Relaxed crystal structures

SrCu5 (P6/mmm), relaxed in r2SCAN:
{"group": "P6/mmm", "cell": {"a": 5.22, "c": 3.979}, "sites": [["Sr", "1a", 0, 0, 0], ["Cu", "2c", "1/3", "2/3", 0], ["Cu", "3g", 0.5, 0, 0.5]]}

LaCu5 (P6/mmm), relaxed in r2SCAN:
{"group": "P6/mmm", "cell": {"a": 5.143, "c": 4.063}, "sites": [["La", "1a", 0, 0, 0], ["Cu", "2c", "1/3", "2/3", 0], ["Cu", "3g", 0.5, 0, 0.5]]}

SrCu3Zn2 (P6/mmm), relaxed in r2SCAN:
{"group": "P6/mmm", "cell": {"a": 5.348, "c": 4.025}, "sites": [["Sr", "1a", 0, 0, 0], ["Zn", "2c", "1/3", "2/3", 0], ["Cu", "3g", 0.5, 0, 0.5]]}

BaCu3Zn2 (P6/mmm), relaxed in r2SCAN:
{"group": "P6/mmm", "cell": {"a": 5.584, "c": 3.958}, "sites": [["Ba", "1a", 0, 0, 0], ["Zn", "2c", "1/3", "2/3", 0], ["Cu", "3g", 0.5, 0, 0.5]]}

CaCu5 (P6/mmm), relaxed in r2SCAN:
{"group": "P6/mmm", "cell": {"a": 5.051, "c": 3.995}, "sites": [["Ca", "1a", 0, 0, 0], ["Cu", "2c", "1/3", "2/3", 0], ["Cu", "3g", 0.5, 0, 0.5]]}

Li2CaCu3 (P6/mmm), relaxed in r2SCAN:
{"group": "P6/mmm", "cell": {"a": 5.197, "c": 4.088}, "sites": [["Ca", "1a", 0, 0, 0], ["Li", "2c", "1/3", "2/3", 0], ["Cu", "3g", 0.5, 0, 0.5]]}

AcCu3Zn2 (P6/mmm), relaxed in r2SCAN:
{"group": "P6/mmm", "cell": {"a": 5.494, "c": 3.98}, "sites": [["Ac", "1a", 0, 0, 0], ["Zn", "2c", "1/3", "2/3", 0], ["Cu", "3g", 0.5, 0, 0.5]]}

LaCu3Zn2 (P6/mmm), relaxed in r2SCAN:
{"group": "P6/mmm", "cell": {"a": 5.334, "c": 4.015}, "sites": [["La", "1a", 0, 0, 0], ["Zn", "2c", "1/3", "2/3", 0], ["Cu", "3g", 0.5, 0, 0.5]]}
